Relaxed surfaces of LiTcO4 (P-1)

Miller indices refer to the conventional cell with roughly a = 6.9 Å, b = 8.4 Å, c = 9.6 Å, alpha = 96.9°, beta = 106.6°, gamma = 101.5°. A slab's termination, or an adsorbate's site, needn't be the most stable one. Unless it was free, the lattice is the bulk crystal's, which may come from another functional.

A (01-1) slab (12 Li, 48 O and 12 Tc atoms), relaxed in r2SCAN:
72
Lattice="6.8639 0 0 -2.4604 11.1265 0 0 0 26.2505" pbc="T T F"
O 2.663 2.072 7.198
O -1.207 6.583 7.306
O 3.947 8.809 7.305
O 4.509 0.004 7.362
O 5.453 2.637 7.42
Li 0.694 2.411 7.643
O -0.155 9.13 7.771
Tc 4.152 1.578 7.89
O 0.817 4.371 7.859
Li 5.581 4.694 7.904
Li 1.952 9.119 7.897
Tc -1.518 8.116 8.011
O 3.555 4.825 8.101
O 1.798 6.971 8.358
Tc 2.025 5.313 8.67
O 0.619 1.317 9.244
O 3.995 1.578 9.589
O 5.054 7.91 9.683
O 2.195 9.59 9.824
O 5.783 4.704 9.898
O 1.957 5.026 10.357
Tc 0.698 0.968 10.922
O -1.434 10.441 11.157
Tc 1.834 9.296 11.459
O 6.063 1.354 11.633
Tc 5.452 4.718 11.568
O 0.529 8.2 11.568
Li -1.604 8.337 11.626
Li 4.025 1.613 11.731
O 1.928 1.933 11.659
O 4.1 3.684 11.881
Li 1.988 3.934 12.029
O 5.072 6.296 12.051
O 3.237 8.63 12.214
O 1.411 10.781 12.213
O -0.021 4.156 12.412
O -1.359 8.481 13.838
O 4.073 1.856 14.038
O 2.247 4.007 14.037
O 0.412 6.341 14.2
Li 3.497 8.703 14.222
O 1.384 8.953 14.37
Li 1.46 11.024 14.52
O 1.882 0.156 14.617
Li 0.224 4.3 14.624
O 3.557 10.704 14.592
O 4.955 4.437 14.682
Tc 0.032 7.919 14.682
Tc 3.651 3.341 14.792
O 0.054 2.196 15.093
Tc 0.383 0.543 15.329
O 3.527 7.611 15.893
O 3.29 3.048 16.427
O -0.299 7.933 16.352
O 0.43 4.727 16.567
O 1.49 11.059 16.661
O 0.462 0.194 17.007
Tc 3.459 7.324 17.58
O 3.687 5.666 17.893
O 1.93 7.812 18.149
Tc 0.138 4.521 18.24
Li -0.097 7.943 18.346
Li 3.532 3.518 18.353
O 4.668 8.266 18.391
Tc 1.332 11.059 18.36
O 5.639 3.507 18.48
Li -2.073 10.227 18.608
O 0.031 10 18.83
O 3.436 1.507 18.889
O 1.537 3.828 18.946
O -0.173 6.054 18.944
O 2.821 10.565 19.053

A (011) slab (12 Li, 48 O and 12 Tc atoms), relaxed in r2SCAN:
72
Lattice="6.8639 0 0 1.081 13.4304 0 0 0 27.957" pbc="T T F"
O 4.159 1.615 7.243
O 0.588 4.989 8.26
Tc 4.527 1.528 8.878
O 6.075 0.815 9.089
O 2.355 11.792 9.302
Li 1.198 0.656 9.447
O 4.55 3.11 9.547
O 1.397 2.728 9.614
O 3.309 0.58 9.687
Tc 1.062 4.397 9.756
O 2.973 9.237 10.241
O 2.488 5.235 10.289
Li 4.495 4.745 10.603
O 0.604 7.474 10.564
Tc 2.629 10.847 10.688
O 4.735 6.773 10.791
Li 2.678 7.289 10.815
O 6.627 4.637 10.887
O 1.073 0.316 11.428
O 4.001 11.497 11.538
Li 3.188 0.105 11.615
Tc 6.108 7.445 11.595
O 1.219 10.868 11.67
O 6.276 13.16 11.882
O 5.722 9.044 12.033
Li 5.987 11.044 12.014
Tc 6.61 0.478 12.52
O 4.38 4.236 12.598
O 6.296 2.126 12.792
O 2.574 7.557 12.847
O 3.216 1.683 12.885
Li 6.494 4.247 12.902
O 6.467 6.539 13.012
O 1.655 3.972 13.051
Tc 3.179 3.308 13.419
O 5.841 11.188 13.965
O 1.242 13.169 13.992
Tc 2.823 7.62 14.538
O 6.399 4.388 14.945
O 4.347 6.955 14.906
O 3.428 3.37 15.11
Li 6.371 6.68 15.055
O 2.785 9.245 15.072
O 6.57 8.802 15.165
O 1.621 6.691 15.359
Tc 6.256 10.449 15.437
O 0.279 1.883 15.924
Li 1.096 13.313 15.943
O 7.67 11.198 16.075
O 4.783 0.06 16.287
Li 2.814 10.822 16.342
Tc 6.757 3.483 16.362
O 3.082 12.861 16.419
O 4.928 10.611 16.529
Li 3.324 3.639 17.142
O 6.239 6.291 17.07
O 1.267 4.154 17.166
Tc 3.373 0.08 17.27
O 5.398 3.453 17.393
Li 1.507 6.182 17.354
O 3.029 1.69 17.716
O 3.513 5.693 17.668
Tc 4.94 6.53 18.201
O 4.605 8.2 18.343
O 2.693 10.348 18.27
O 1.452 7.818 18.41
Li 4.804 10.272 18.51
O 4.728 12.566 18.655
O 6.791 10.113 18.868
Tc 1.475 9.399 19.079
O 5.414 5.938 19.697
O 1.843 9.312 20.714

A (011) slab (18 Li, 72 O and 18 Tc atoms), relaxed in r2SCAN:
108
Lattice="6.8639 0 0 1.081 13.4304 0 0 0 33.485" pbc="T T F"
O 4.171 1.51 7.293
O 0.604 4.895 8.225
Tc 4.534 1.485 8.932
O 6.087 0.793 9.174
O 2.348 11.833 9.343
Li 1.203 0.609 9.531
O 4.539 3.09 9.543
O 1.414 2.683 9.657
Tc 1.068 4.353 9.742
O 3.322 0.555 9.77
O 2.979 9.25 10.189
O 2.483 5.219 10.261
O 7.459 7.464 10.449
Li 4.482 4.724 10.593
O 4.731 6.762 10.729
Li 2.677 7.287 10.703
Tc 2.64 10.844 10.696
O 6.621 4.617 10.854
O 1.093 0.281 11.537
Tc 6.119 7.436 11.505
O 4.019 11.467 11.551
Li 3.203 0.092 11.697
O 1.242 10.828 11.695
O 5.74 9.034 11.952
Li 6.016 11.036 11.999
O 6.292 13.14 11.958
Tc 6.615 0.471 12.61
O 4.382 4.233 12.593
O 2.546 7.594 12.727
O 6.301 2.128 12.835
Li 6.494 4.224 12.864
O 6.506 6.535 12.918
O 3.229 1.683 12.954
O 1.655 3.972 13.05
Tc 3.182 3.323 13.441
O 5.85 11.154 13.953
O 1.216 13.198 14.104
Tc 2.831 7.64 14.41
O 4.361 6.972 14.74
O 6.383 4.445 14.915
Li 6.388 6.677 14.917
O 2.807 9.259 14.967
O 3.426 3.43 15.128
O 1.64 6.714 15.25
O 6.564 8.773 15.155
Tc 6.255 10.422 15.429
O 0.267 1.941 15.905
O 4.727 0.05 16.107
O 7.667 11.159 16.082
Li 7.921 13.351 16.197
Tc 6.748 3.54 16.331
Li 2.814 10.786 16.255
O 3.086 12.785 16.361
O 4.923 10.593 16.517
O 6.281 6.423 16.968
O 1.255 4.232 17.124
Tc 3.376 0.046 17.154
Li 1.526 6.23 17.23
Li 3.284 3.665 17.288
O 5.397 3.536 17.378
O 3.538 5.858 17.403
O 2.993 1.645 17.58
Tc 4.949 6.595 18.056
O 2.701 10.303 18.235
O 4.64 8.244 18.33
O 6.698 0.156 18.357
O 1.534 7.758 18.518
Li 4.816 10.339 18.568
O 4.822 12.572 18.57
O 6.843 10.045 18.745
Tc 1.51 9.377 19.075
O 3.124 3.818 19.381
O 5.354 5.863 19.532
Tc 0.078 0.264 20.044
O 2.686 13.045 20.435
O 6.895 1.904 20.531
O 3.823 1.459 20.65
O 4.699 10.482 20.567
Li 4.71 12.793 20.621
O 1.795 9.423 20.758
Tc 3.509 3.115 20.875
O 6.822 12.784 20.892
O 4.913 3.877 21.527
Li 5.189 5.98 21.486
O 5.465 7.983 21.533
Li 6.92 3.494 21.788
O 3.099 6.189 21.79
O 2.166 3.305 21.948
O 7.186 5.55 21.934
Tc 5.085 9.581 21.98
O 4.583 12.4 22.631
Tc 1.701 6.173 22.789
Li 1.664 9.73 22.782
O 6.473 10.255 22.756
Li 6.722 12.292 22.891
O 3.746 9.553 23.036
O 1.857 11.797 23.224
O 1.362 7.767 23.296
O 6.801 3.031 23.715
Tc 3.272 12.664 23.742
O 1.845 0.903 23.828
O 5.584 0.496 23.942
Li 2.056 2.977 23.954
O 1.992 5.183 24.142
O 4.037 2.794 24.311
Tc 5.59 2.102 24.553
O 3.736 12.122 25.26
O 5.952 2.077 26.192

A (2-10) slab (24 Li, 96 O and 24 Tc atoms), relaxed in r2SCAN with the first 70 atoms held:
144
Lattice="9.59 0 0 3.9624 16.3523 0 0 0 29.1362" pbc="T T F"
O 6.689 10.751 11.6
O 4.238 14.016 11.616
Li 5.655 12.497 11.704
O 8.856 16.045 11.88
Tc 4.672 4.369 12.147
O 2.251 1.135 12.167
O 7.232 13.794 12.181
O 11.662 15.665 12.221
Li 6.558 1.047 12.329
Tc 8.085 10.074 12.343
O 9.644 4.466 12.417
O 5.486 2.904 12.468
O 8.337 2.032 12.695
O 5.623 5.693 12.674
Li 1.6 5.726 12.793
O 3.137 4.395 12.939
O 4.527 8.924 12.947
Tc 12.954 14.797 12.889
Tc 8.263 14.875 12.997
Li 6.064 7.593 13.093
O 2.041 7.626 13.213
O 8.917 11.288 13.192
O 11.768 10.415 13.418
Tc 9.169 3.246 13.543
O 7.611 8.853 13.47
Li 10.696 12.273 13.558
Tc 2.992 8.951 13.739
O 5.413 12.184 13.719
O 9.555 14.007 13.666
O 4.394 15.877 13.706
O 12.361 13.627 14.007
Li 2.009 0.823 14.182
O 0.975 2.569 14.287
O 7.389 15.656 14.271
O 6.148 0.73 14.398
O 8.143 3.908 14.738
O 3.727 2.069 14.85
O 10.865 5.334 14.865
Li 2.693 3.815 14.954
O 5.893 7.363 15.13
O 4.27 5.113 15.43
O 3.251 8.806 15.417
Tc 5.672 12.039 15.397
O 8.699 6.984 15.47
Tc 5.123 1.392 15.593
Li 7.558 8.717 15.578
O 6.486 10.575 15.718
O 10.643 12.137 15.667
O 9.337 9.703 15.944
O 6.623 13.364 15.923
Li 12.19 13.397 16.043
Tc 9.992 6.116 16.139
O 1.565 0.243 16.197
Tc 5.3 6.193 16.247
O 4.137 12.066 16.189
Li 7.064 15.264 16.343
O 5.955 2.606 16.441
O 12.631 15.297 16.462
O 4.648 0.172 16.719
O 8.806 1.734 16.668
Li 7.734 3.591 16.807
Tc 10.169 10.917 16.793
O 6.592 5.325 16.916
Tc 9.619 0.269 16.989
O 2.451 3.502 16.969
O 11.022 7.196 16.955
O 9.398 4.946 17.256
Li 3.009 8.494 17.432
O 4.427 6.974 17.521
O 11.565 10.239 17.536
O 7.431 13.168 7.184
O 8.083 1.765 7.883
O 5.809 3.307 8.231
O 3.201 6.172 8.361
Li 4.821 4.973 8.573
O 6.186 6.383 8.699
O 7.881 8.596 8.674
Tc 7.655 13.125 8.848
O 10.746 8.007 8.853
Tc 7.081 2.476 9.033
Li 9.501 9.815 9.208
O 12.611 13.25 9.202
O 11.258 10.82 9.329
O 8.457 11.668 9.272
O 8.601 14.487 9.315
O 3.404 1.109 9.641
Tc 2.402 7.093 9.562
Tc 7.269 7.322 9.628
O 6.097 13.211 9.624
Li 4.547 14.445 9.698
Li 8.939 16.301 9.927
O 0.859 0.027 10.003
O 7.983 3.59 9.974
O 6.432 1.242 10.075
O 1.24 2.818 10.181
O 8.546 6.337 10.164
Tc 12.157 11.955 10.225
O 3.516 8.157 10.315
Li 9.643 4.567 10.45
Tc 1.929 1.283 10.491
O 4.433 4.522 10.466
O 1.722 6.009 10.728
O 3.994 11.192 10.847
O 6.419 7.996 10.989
Li 4.924 9.436 11.06
O 9.135 9.412 11.168
O 11.194 12.539 11.513
O 7.06 8.451 17.624
O 9.119 11.579 17.968
Li 3.741 11.554 18.076
O 11.835 12.994 18.147
O 4.671 9.798 18.289
O 6.942 14.981 18.408
Tc 2.773 3.355 18.645
O 0.269 0.116 18.67
Li 4.648 0.071 18.687
O 5.148 12.833 18.821
Tc 6.097 9.036 18.911
O 3.462 1.82 18.955
O 9.708 14.654 18.972
O 7.86 3.396 19.061
O 3.843 4.611 19.133
O 6.309 1.048 19.162
Li 9.315 4.689 19.209
Li 4.117 6.545 19.438
O 1.298 3.529 19.495
O 2.567 7.779 19.512
Tc 10.985 13.668 19.508
Tc 6.262 13.897 19.574
O 9.654 6.504 19.821
O 6.996 10.17 19.807
O 5.644 7.74 19.934
O 9.797 9.322 19.864
Li 8.753 11.175 19.928
Tc 7.21 2.162 20.103
Tc 10.599 7.865 20.288
O 7.508 12.984 20.283
O 12.068 14.607 20.437
O 10.373 12.394 20.462
Li 13.433 16.018 20.563
O 5.463 14.818 20.775
O 8.482 1.331 20.905
O 6.209 2.873 21.253
O 10.823 7.822 21.952

A (001) slab (12 Li, 48 O and 12 Tc atoms), relaxed in r2SCAN:
72
Lattice="6.8639 0 0 -1.6612 8.2243 0 0 0 31.2567" pbc="T T F"
O 0.608 7.393 7.157
O 2.329 2.305 7.305
O 0.629 4.483 7.321
O 6.39 2.01 7.871
Li 4.319 2.294 7.858
Tc 0.946 3.007 8.049
O 4.161 0.53 8.701
Tc 1.044 7.8 8.722
O 4.214 3.952 8.865
Li 6.172 0.443 9.162
O 4.483 6.699 9.331
O 1.399 0.451 9.461
O 1.341 6.375 9.612
O 1.272 3.278 9.721
Tc 4.487 5.152 10.054
O -0.86 4.89 10.775
O 6.026 1.44 10.94
Li 1.173 4.832 11.013
Li 1.281 1.664 11.163
O 3.279 5.074 11.282
O 3.306 1.62 11.473
Tc 4.831 1.366 12.187
O 1.084 0.065 12.506
O 1.151 3.174 12.547
O 1.066 6.03 12.73
O 3.185 8.044 12.925
Li 3.174 6.057 13.066
O 5.108 2.572 13.361
O 5.191 5.902 13.448
Tc -0.263 6.893 13.426
Tc 1.539 3.441 14.199
O 2.912 4.485 14.311
Li 4.948 4.182 14.797
O 1.932 1.96 14.933
O 0.198 4.135 15
O 0.144 7.351 15.005
O 6.384 0.649 16.256
O 4.65 2.825 16.324
O 4.777 5.658 16.251
Li 1.634 0.602 16.46
O 3.67 0.3 16.945
Tc 5.043 1.344 17.057
Tc 5.184 6.116 17.831
O -0.27 7.107 17.808
O 1.474 2.213 17.896
Li 1.747 6.952 18.191
O 1.735 4.965 18.331
O 3.855 6.979 18.526
O 5.432 1.611 18.71
O 5.499 4.72 18.751
Tc 1.751 3.419 19.069
O 3.276 3.165 19.784
O 1.642 7.935 19.974
Li 5.301 3.12 20.094
Li 3.748 8.177 20.243
O 0.556 3.345 20.317
O -1.083 8.119 20.482
Tc 0.434 7.857 21.203
O 5.31 1.507 21.535
O 3.58 6.634 21.645
O 5.183 4.334 21.796
O 0.438 6.31 21.926
Li 0.411 4.342 22.095
O 2.369 0.833 22.391
Tc 3.877 5.209 22.534
O 2.421 4.254 22.556
Tc 5.636 1.778 23.208
Li 2.263 2.49 23.399
O 0.192 2.775 23.385
O 5.953 0.301 23.936
O 4.253 2.479 23.951
O 4.313 5.616 24.1

A (11-2) slab (18 Li, 72 O and 18 Tc atoms), relaxed in r2SCAN:
108
Lattice="11.3953 0 0 -2.8538 11.4966 0 0 0 27.3402" pbc="T T F"
O 7.755 2.193 7.354
O 6.164 11.247 7.461
Li 4.746 6.544 7.741
O 2.897 6.854 8.008
Tc 8.138 0.886 8.348
O 5.622 8.148 8.272
O 2.466 4.091 8.571
O 5.758 5.242 8.665
O 6.663 0.155 8.926
O 8.159 8.957 9.11
O 3.009 1.451 9.182
O 0.453 7.575 9.219
Li 4.934 0.984 9.326
Tc 2.141 7.382 9.454
Li -1.332 8.48 9.538
Tc 6.55 8.688 9.608
O 9.102 1.46 9.686
Tc 2.227 2.887 9.726
O 5.719 2.692 9.778
O 0.546 2.632 9.932
O 2.836 8.878 9.875
Tc 6.276 4.29 9.996
O -0.722 10.232 10.018
O 7.974 4.284 10.101
O 5.843 10.113 10.285
Li 10.04 3.059 10.44
O 2.457 6.278 10.728
Li 3.691 10.527 10.699
O 6.548 7.464 10.794
O 1.774 11.28 10.831
O -1.811 7.457 11.13
O 2.96 3.391 11.215
Tc 0.196 10.794 11.346
Li 9.274 0.355 11.373
O -0.868 4.847 11.408
O 5.589 4.898 11.458
O 7.34 0.6 11.971
Li 3.588 5.145 11.966
O 2.255 0.613 12.093
O 9.974 2.109 12.243
Tc 9.781 6.157 12.213
O 0.347 9.508 12.449
O 3.594 9.51 12.521
O 7.512 10.695 12.623
Li 6.351 6.452 12.673
O 8.24 5.684 12.804
O 4.341 6.863 13.011
Li 2.931 2.335 13.083
O 4.974 1.592 13.151
O 0.995 3.046 13.289
Tc 6.633 1.284 13.392
O -0.632 6.683 13.525
O 6.932 8.161 13.603
Tc -0.606 2.651 13.665
O 7.427 2.754 13.738
Tc 3.57 8.264 13.675
O 3.596 4.232 13.815
Tc 7.726 9.631 13.948
O 1.969 7.869 14.052
O -2.01 9.323 14.189
O 10.018 4.052 14.329
Li 0.033 8.58 14.257
O 6.119 5.231 14.536
O 6.847 0.22 14.717
Li 8.009 4.463 14.668
O 10.765 1.405 14.819
O 2.617 1.407 14.891
Tc 4.578 4.758 15.127
O 4.385 8.807 15.097
O 0.709 10.303 15.248
Li -0.624 5.77 15.374
O 7.019 10.316 15.369
O 8.77 6.018 15.882
O 3.832 6.069 15.932
Tc 2.768 0.122 15.995
Li 5.085 10.56 15.968
O 0.004 7.524 16.125
O 4.775 3.458 16.21
O 7.811 3.452 16.546
O -1.664 11.132 16.509
Li 10.669 0.388 16.641
O 0.507 4.638 16.612
Li 4.319 7.856 16.901
O 8.517 0.802 17.055
O 6.386 6.632 17.239
O 3.686 0.683 17.322
Tc 8.083 6.625 17.344
O 2.418 8.283 17.408
O 0.128 2.038 17.465
Tc 0.737 8.028 17.614
O 8.64 8.223 17.562
Tc 7.81 2.228 17.733
O 5.257 9.456 17.654
Li 4.296 2.435 17.803
Tc 0.823 3.533 17.887
Li -1.97 9.931 18.014
O 2.511 3.34 18.121
O 6.2 1.958 18.23
O -0.045 9.464 18.158
O 7.696 10.76 18.414
O 8.601 5.673 18.675
O 0.499 6.825 18.769
Tc 6.221 10.029 18.992
O 8.737 2.767 19.068
O 0.067 4.061 19.333
Li 9.613 4.372 19.599
O 5.341 11.164 19.879
O 6.604 8.723 19.986

A (100) slab (12 Li, 48 O and 12 Tc atoms), relaxed in r2SCAN with the first 29 atoms held:
72
Lattice="8.3904 0 0 -1.1428 9.5216 0 0 0 28.2668" pbc="T T F"
Li 0.027 1.708 11.622
Tc 4.986 8.648 11.815
Tc 5.432 3.976 11.885
Li 3.143 1.393 12.078
O 3.559 9.514 12.146
O 1.54 2.931 12.206
O 2.652 5.504 12.313
O 4.329 2.964 12.753
O 5.813 5.323 12.839
Tc 1.706 4.357 13.155
O 5.693 8.135 13.3
Li 7.304 6.652 13.415
O 0.168 5.01 13.463
O 7.952 1.409 13.599
O 0.538 7.926 14.012
O 2.946 0.923 14.159
O 2.442 3.967 14.668
Li 3.924 2.588 14.813
O 3.184 8.106 14.91
Tc 1.656 8.88 14.878
Tc 7.404 1.604 15.2
O 5.875 2.377 15.168
Li 5.136 7.896 15.265
O 6.618 6.516 15.41
O 7.256 0.039 15.919
O 0.131 2.557 16.067
O 1.107 9.075 16.48
O 0.501 5.473 16.616
Li 1.755 3.832 16.663
O 1.081 3.489 7.18
O 3.198 0.757 7.618
O 4.739 3.086 7.835
O 5.869 0.584 8.425
Tc 4.419 1.52 8.489
Li 5.602 4.528 8.654
O 7.473 4.615 8.735
Tc 0.559 3.723 8.758
Li 7.678 0.506 9.031
O -0.517 8.594 9.056
O 0.273 2.174 9.493
O 1.752 4.603 9.62
O 3.924 1.701 10.124
O 1.825 7.544 10.143
O 4.746 4.554 10.403
Li 3.027 5.965 10.441
Tc 0.311 8.242 10.51
O 4.601 7.316 10.832
O 7.231 0.166 10.984
O 1.679 0.174 11.412
O -0.611 7.132 11.433
O 6.859 3.117 11.546
O 3.412 2.317 16.767
Tc 7.354 6.121 16.921
O 3.227 5.208 17.269
O 4.688 7.592 17.378
O 6.41 4.957 17.739
O -0.877 7.526 17.904
Li 5.903 9.182 17.881
O 5.494 0.946 18.039
Tc 4.021 1.776 18.289
Tc 3.626 6.53 18.258
Li 0.636 8.777 18.405
O 1.306 3.229 18.591
O 2.2 7.36 18.7
O 0.025 0.701 18.838
O 2.915 0.722 19.053
O 4.312 3.108 19.309
Li 5.743 4.349 19.521
Tc 0.296 2.256 19.583
O 4.455 5.976 19.648
O 7.198 3.077 19.828
O 1.031 2.04 21.079

A (101) slab (18 Li, 72 O and 18 Tc atoms), relaxed in r2SCAN:
108
Lattice="8.3904 0 0 0.2162 13.292 0 0 0 28.3971" pbc="T T F"
O 8.03 3.386 7.429
O 5.716 5.008 7.518
Li 1.163 2.296 7.611
O 3.401 11.079 7.875
O 0.813 9.184 8.236
O 2.761 3.028 8.326
Tc 6.697 3.906 8.392
Li 4.567 6.334 8.445
O 6.154 10.985 8.405
O 3.17 7.697 8.525
O 0.819 0.831 8.752
O 5.752 2.558 8.848
Li 7.881 10.43 8.943
Tc 4.616 11.559 8.944
O 4.648 13.27 9.056
O 6.002 7.313 9.275
Tc 1.72 8.19 9.292
O 0.803 6.797 9.668
O 7.267 4.65 9.809
O 3.908 5.071 9.844
Tc 2.998 3.622 9.917
O 0.47 11.733 10.102
Tc 0.348 0.159 10.257
Li 5.261 1.206 10.317
O 4.287 10.922 10.504
O 1.473 3.935 10.592
O 7.497 9.271 10.556
O 7.212 0.794 10.674
O 2.052 9.05 10.744
Tc 6.41 7.947 10.798
O 3.782 2.456 10.915
Li 0.249 5.438 11.167
O 1.483 0.582 11.454
O 4.999 8.485 11.566
O 7.119 6.731 11.786
Li 0.235 10.36 11.836
Li 3.448 9.836 11.971
O 4.713 0.075 12.058
O 1.88 6.268 12.328
O 7.081 11.599 12.364
Li 3.133 1.406 12.655
O 7.949 4.319 12.862
O 1.77 11.102 12.87
Tc 5.652 12.189 13.081
O 4.537 5.996 13.178
O 1.859 2.875 13.421
Li 6.483 5.605 13.424
O 8.162 9.086 13.362
O 4.554 10.885 13.389
Tc 3.01 6.693 13.529
O 3.155 8.41 13.64
O 4.586 2.283 13.83
Tc 0.318 3.278 14.011
O 2.625 0.041 14.188
O 7.793 1.851 14.209
Tc 1.926 11.906 14.387
O 6.048 12.901 14.567
O 7.48 6.774 14.757
Tc 7.624 8.491 14.868
O 6.081 4.299 15.008
O 2.472 6.098 15.035
Li 4.152 9.58 14.973
O 0.385 12.31 14.976
O 6.098 9.188 15.219
Tc 4.983 2.995 15.316
O 0.474 4.082 15.528
O 2.685 10.865 15.535
Li 7.286 0.486 15.742
O 3.554 3.585 16.033
O 0.364 8.916 16.069
O 5.705 1.817 16.339
Li 7.187 5.348 16.426
Li 2.009 4.824 16.561
O 3.516 8.453 16.611
O 5.636 6.699 16.831
O 0.544 1.31 16.943
Li 1.995 9.747 17.23
O 6.852 12.728 17.482
Tc 4.224 7.237 17.599
O 3.207 1.098 17.723
O 0.192 6.134 17.653
O 3.138 5.913 17.841
O 0.771 11.249 17.805
O 6.348 4.262 17.893
Li 5.157 0.686 18.08
Tc 1.679 1.733 18.14
O 1.774 3.451 18.295
Tc 7.636 11.562 18.48
O 6.726 10.113 18.553
O 3.368 10.534 18.589
O 1.441 8.387 18.729
Tc 0.524 6.995 19.105
O 4.632 7.871 19.122
O 5.987 1.914 19.341
Tc 6.018 3.625 19.453
Li 2.753 4.754 19.454
O 4.883 12.626 19.549
O 1.209 1.061 19.645
O 7.464 7.487 19.872
O 4.48 4.199 19.992
Li 6.067 8.85 19.952
Tc 3.937 11.278 20.005
O 7.873 12.156 20.071
O 1.431 6 20.161
O 7.234 4.105 20.522
Li 1.081 12.888 20.786
O 4.919 10.176 20.879
O 2.604 11.798 20.968

A (010) slab (12 Li, 48 O and 12 Tc atoms), relaxed in r2SCAN with the first 42 atoms held:
72
Lattice="6.8639 0 0 2.7422 9.1895 0 0 0 32.1334" pbc="T T F"
O 2.878 2.308 11.712
Li 7.207 8.274 11.949
O 5.949 4.452 12
O 2.456 7.983 12.018
O 5.197 8.696 12.035
O 2.168 4.944 12.15
O 7.102 6.702 13.242
O 4.737 0.617 13.252
Li 2.705 1.168 13.442
O 0.582 1.375 13.447
Tc 5.917 5.453 13.39
O 4.381 6.182 13.505
Li 2.358 6.532 13.506
Tc 6.119 0.701 14.285
O 3.012 2.934 14.472
O 6.204 4.518 14.788
O 9.265 8.313 14.84
O 2.221 5.494 15.247
O 2.54 0.099 15.299
O 5.732 1.684 15.615
Tc 2.625 3.917 15.802
O 1.298 3.243 16.64
Li 6.039 3.449 16.645
Li 2.264 7.275 16.581
O 7.105 7.625 16.582
Tc 5.569 8.354 16.697
O 4.007 4 16.834
O 4.384 7.105 16.845
O 9.319 8.863 17.937
O 2.795 0.166 18.087
O 6.29 5.111 18.052
Li 4.279 5.533 18.138
O 2.166 5.824 18.068
O 5.866 2.31 18.374
Tc 7.69 5.313 19.036
Tc 6.257 0.844 19.129
O 1.217 3.847 19.791
Li 2.804 0.624 20.028
O 4.916 0.333 20.097
O 0.793 1.045 20.114
O 4.288 5.991 20.079
O 7.37 6.483 20.229
O 6.861 7.77 7.336
O 1.917 6.036 8.34
Tc 7.227 6.723 8.599
O 6.002 5.481 8.679
Li 3.878 5.777 8.761
O 3.804 4.226 9.933
O 4.124 7.316 9.854
O 7.904 3.595 10.029
Li 5.926 4.08 10.089
O 7.244 7.599 10.073
O 0.652 0.749 10.285
Tc 2.467 3.767 10.954
Tc 3.794 8.496 11.049
O 5.456 8.221 21.338
O 3.027 2.099 21.424
Li 1.032 2.721 21.383
Tc 4.242 7.001 21.462
O 2.727 7.768 21.518
O 5.784 2.748 21.556
Li 7.568 8.023 21.722
Tc 4.444 2.129 22.424
O 8 3.968 22.888
O 4.463 6.06 22.872
O 4.793 0.552 22.959
O 7.567 6.701 23.216
O 4.149 3.129 23.776
Tc 7.782 5.22 24.035
Li 4.336 4.933 24.507
O 6.373 4.913 24.969
O 2.331 5.297 25.007

A (10-1) slab (12 Li, 48 O and 12 Tc atoms), relaxed in r2SCAN with the first 31 atoms held:
72
Lattice="8.3904 0 0 -2.5018 9.7559 0 0 0 28.4929" pbc="T T F"
Li 0.027 7.399 11.754
O 4.329 9.088 11.789
O -1.158 5.77 12.27
Li 3.143 7.459 12.305
O 4.943 1.345 12.582
O 1.63 6.152 12.662
Tc 1.465 4.452 12.876
O 3.003 3.757 13.071
O 4.702 6.443 13.272
O -0.438 8.465 13.445
Li 6.426 0.395 13.594
Tc 6.129 5.572 13.588
O 5.748 3.928 13.747
O -0.013 0.468 13.999
Li 4.257 2.546 14.18
O 2.946 8.464 14.188
O 0.519 4.136 14.263
Tc -0.987 9.66 14.529
O 2.633 1.192 14.562
O -1.554 6.155 15.047
O 5.868 1.499 15.237
O 1.681 6.462 15.722
Tc 2.798 7.75 15.754
O 3.795 3.518 16.021
Li 0.056 5.108 16.104
O -1.135 8.946 16.096
O 4.327 7.186 16.285
O 6.956 3.726 16.537
Tc 6.575 2.082 16.696
Li 6.278 7.259 16.69
O 2.25 8.945 16.838
O 1.359 6.555 7.348
O -1.368 7.11 7.569
Li 5.167 7.298 7.66
O 4.367 5.614 8.05
Tc 0.169 7.201 8.356
O 0.54 8.82 8.681
O 4.774 8.594 9.022
O 2.987 3.686 9.571
Tc 4.163 4.933 9.608
O 5.124 0.958 9.845
O 0.121 6.287 9.846
O -0.069 1.159 10.192
Li 1.512 2.456 10.235
O 5.68 4.33 10.151
Tc 5.425 9.273 10.454
Li -0.854 4.786 10.617
O 3.66 6.166 10.672
O -1.546 8.419 10.831
O 2.626 1.2 11.081
Tc 4.213 0.58 11.212
O 1.625 8.625 11.445
O 0.702 3.761 11.475
O 8.008 1.224 17.068
O 1.317 3.941 17.176
Tc 2.853 3.262 17.425
O -0.605 6.411 17.687
Li 1.199 0.149 17.839
O 2.647 1.578 17.771
O 5.449 1.892 17.973
Li 4.313 0.278 18.437
O 5.827 8.46 18.534
O 3.561 4.063 18.768
O 0.248 8.818 18.923
Tc 0.121 7.103 19.096
O 1.685 6.427 19.296
O 3.302 9.241 19.53
Li 3.271 5.569 19.848
Tc 4.782 8.481 19.927
O 4.458 6.87 20.435
O -0.809 6.744 20.45
O 5.526 9.344 21.163
